Relaxed structures: Sr2Pt2Pd2P3

Films of Sr2Pt2Pd2P3 with (100) faces were cut to different thicknesses. Each has the bulk's composition, and bare surfaces. Indices refer to the conventional cell of the ordered crystal (I-4m2). The in-plane lattice was held at the bulk's, and all atoms relaxed.

Sr2Pt2Pd2P3 (I-4m2), relaxed in r2SCAN:
{"group": "I-4m2", "cell": {"a": 4.212, "c": 19.196}, "sites": [["P", "2c", 0, 0.5, 0.25], ["P", "4e", 0, 0, 0.4277], ["Pd", "4f", 0, 0.5, 0.0006], ["Pt", "4e", 0, 0, 0.3047], ["Sr", "4e", 0, 0, 0.1289]]}

Sr2Pt2Pd2P3 (I-4m2), relaxed in PBEsol:
{"group": "I-4m2", "cell": {"a": 4.174, "c": 19.048}, "sites": [["P", "2c", 0, 0.5, 0.25], ["P", "4e", 0, 0, 0.428], ["Pd", "4f", 0, 0.5, 0.0006], ["Pt", "4e", 0, 0, 0.3046], ["Sr", "4e", 0, 0, 0.1288]]}

The (100) surface of Sr2Pt2Pd2P3 (I-4m2), 4.2 Å film, relaxed in r2SCAN:
18
Lattice="4.2119 0 0 0 19.1967 0 0 0 15.0869" pbc="T T F"
Pd 0 0.141 6.151
P 2.106 18.052 6.202
P 2.106 1.359 6.371
Sr 2.106 11.732 6.37
Sr 2.106 7.181 6.453
Pt 2.106 3.608 6.838
P 0 4.502 6.842
Pd 0 9.53 6.752
Pt 2.106 15.882 6.844
Pt 0 6.284 8.243
Pt 0 13.206 8.249
P 2.106 14.101 8.245
Pd 2.106 19.129 8.335
Sr 0 16.779 8.634
Sr 0 2.133 8.717
P 0 10.958 8.716
P 0 8.453 8.885
Pd 2.106 9.74 8.936

The (100) surface of Sr2Pt2Pd2P3 (I-4m2), 4.2 Å film, relaxed in PBEsol:
18
Lattice="4.1738 0 0 0 19.0477 0 0 0 15.0869" pbc="T T F"
Pd 0 0.103 6.193
P 2.087 17.855 6.226
P 2.087 1.333 6.358
Sr 2.087 7.137 6.424
Sr 2.087 11.73 6.483
P 0 4.521 6.625
Pt 2.087 3.582 6.775
Pd 0 9.467 6.765
Pt 2.087 15.7 6.904
Pt 0 6.177 8.182
Pt 0 13.106 8.312
Pd 2.087 18.991 8.322
P 2.087 14.045 8.462
Sr 0 2.207 8.604
P 0 10.856 8.729
Sr 0 16.661 8.663
P 0 8.331 8.86
Pd 2.087 9.627 8.894

The (100) surface of Sr2Pt2Pd2P3 (I-4m2), 6.3 Å film, relaxed in r2SCAN:
27
Lattice="4.2119 0 0 0 19.1967 0 0 0 17.1738" pbc="T T F"
Pd 0 0.095 6.313
Pt 2.106 3.635 6.273
P 2.106 18.01 6.436
P 2.106 1.306 6.478
P 0 4.617 6.486
Sr 2.106 6.968 6.478
Sr 2.106 12.094 6.509
Pd 0 9.618 6.753
Pt 2.106 15.728 6.773
Pd 2.106 0.052 8.587
Sr 0 2.398 8.587
Pt 0 5.669 8.587
P 0 8.007 8.587
Pd 2.106 9.533 8.587
P 0 11.074 8.587
Pt 0 13.382 8.587
P 2.106 14.392 8.587
Sr 0 16.912 8.587
Pd 0 9.618 10.421
Pt 2.106 15.728 10.401
P 2.106 1.306 10.696
P 0 4.617 10.688
Sr 2.106 6.968 10.696
Sr 2.106 12.094 10.664
P 2.106 18.01 10.738
Pd 0 0.095 10.861
Pt 2.106 3.635 10.901

The (100) surface of Sr2Pt2Pd2P3 (I-4m2), 6.3 Å film, relaxed in PBEsol:
27
Lattice="4.1738 0 0 0 19.0477 0 0 0 17.1738" pbc="T T F"
Pt 2.087 3.629 6.311
Pd 0 0.084 6.415
P 2.087 17.852 6.449
P 2.087 1.324 6.499
P 0 4.608 6.488
Sr 2.087 6.941 6.489
Sr 2.087 11.97 6.53
Pd 0 9.524 6.752
Pt 2.087 15.588 6.775
Pd 2.087 0.046 8.587
Sr 0 2.414 8.587
Pt 0 5.639 8.587
P 0 7.965 8.587
Pd 2.087 9.467 8.587
P 0 10.965 8.587
Pt 0 13.27 8.587
P 2.087 14.259 8.587
Sr 0 16.747 8.587
Pd 0 9.524 10.422
Pt 2.087 15.588 10.399
Sr 2.087 11.97 10.644
P 2.087 1.324 10.675
P 0 4.608 10.685
Sr 2.087 6.941 10.684
P 2.087 17.852 10.724
Pd 0 0.084 10.758
Pt 2.087 3.629 10.863

The (100) surface of Sr2Pt2Pd2P3 (I-4m2), 8.3 Å film, relaxed in r2SCAN:
36
Lattice="4.2119 0 0 0 19.1967 0 0 0 19.2606" pbc="T T F"
Pt 2.106 3.627 6.309
Pd 0 0.106 6.376
Sr 2.106 12.085 6.433
P 0 4.598 6.518
Sr 2.106 6.975 6.471
P 2.106 18.039 6.539
P 2.106 1.289 6.559
Pd 0 9.642 6.604
Pt 2.106 15.734 6.74
Pt 0 13.343 8.445
P 0 8.126 8.533
Pd 2.106 9.576 8.495
P 0 11.022 8.544
Sr 0 2.444 8.601
Pt 0 5.762 8.579
P 2.106 14.379 8.551
Sr 0 16.795 8.573
Pd 2.106 0.033 8.698
Pd 0 9.632 10.563
P 2.106 1.423 10.717
P 0 4.781 10.71
Sr 2.106 7.196 10.687
Sr 2.106 12.043 10.659
Pt 2.106 15.361 10.682
P 2.106 17.724 10.727
Pt 2.106 3.744 10.816
Pd 0 19.174 10.766
Pt 0 6.136 12.52
Pd 2.106 0.043 12.656
P 0 8.44 12.722
P 0 10.888 12.701
P 2.106 14.197 12.742
Sr 0 2.486 12.828
Sr 0 16.573 12.79
Pd 2.106 9.704 12.885
Pt 0 13.225 12.951

The (100) surface of Sr2Pt2Pd2P3 (I-4m2), 8.3 Å film, relaxed in PBEsol:
36
Lattice="4.1738 0 0 0 19.0477 0 0 0 19.2606" pbc="T T F"
Pt 2.087 3.64 6.361
Pd 0 0.099 6.468
P 2.087 1.326 6.534
P 0 4.601 6.535
Sr 2.087 6.978 6.502
Sr 2.087 11.929 6.483
P 2.087 17.863 6.495
Pd 0 9.534 6.685
Pt 2.087 15.586 6.73
Pt 0 13.233 8.445
Pd 2.087 0.026 8.633
Sr 0 2.445 8.593
Pt 0 5.729 8.598
P 0 8.074 8.602
Pd 2.087 9.5 8.59
P 0 10.921 8.609
P 2.087 14.257 8.557
Sr 0 16.641 8.554
Pd 0 9.549 10.627
P 2.087 1.398 10.652
P 0 4.733 10.704
Sr 2.087 7.117 10.706
Sr 2.087 11.969 10.667
Pt 2.087 15.252 10.662
P 2.087 17.598 10.659
Pd 0 19.024 10.67
Pt 2.087 3.709 10.816
Pt 0 6.062 12.53
Pd 2.087 0.01 12.575
P 0 10.85 12.727
P 2.087 14.125 12.726
Sr 0 2.405 12.778
P 0 8.339 12.766
Pd 2.087 9.623 12.792
Sr 0 16.502 12.759
Pt 0 13.164 12.9
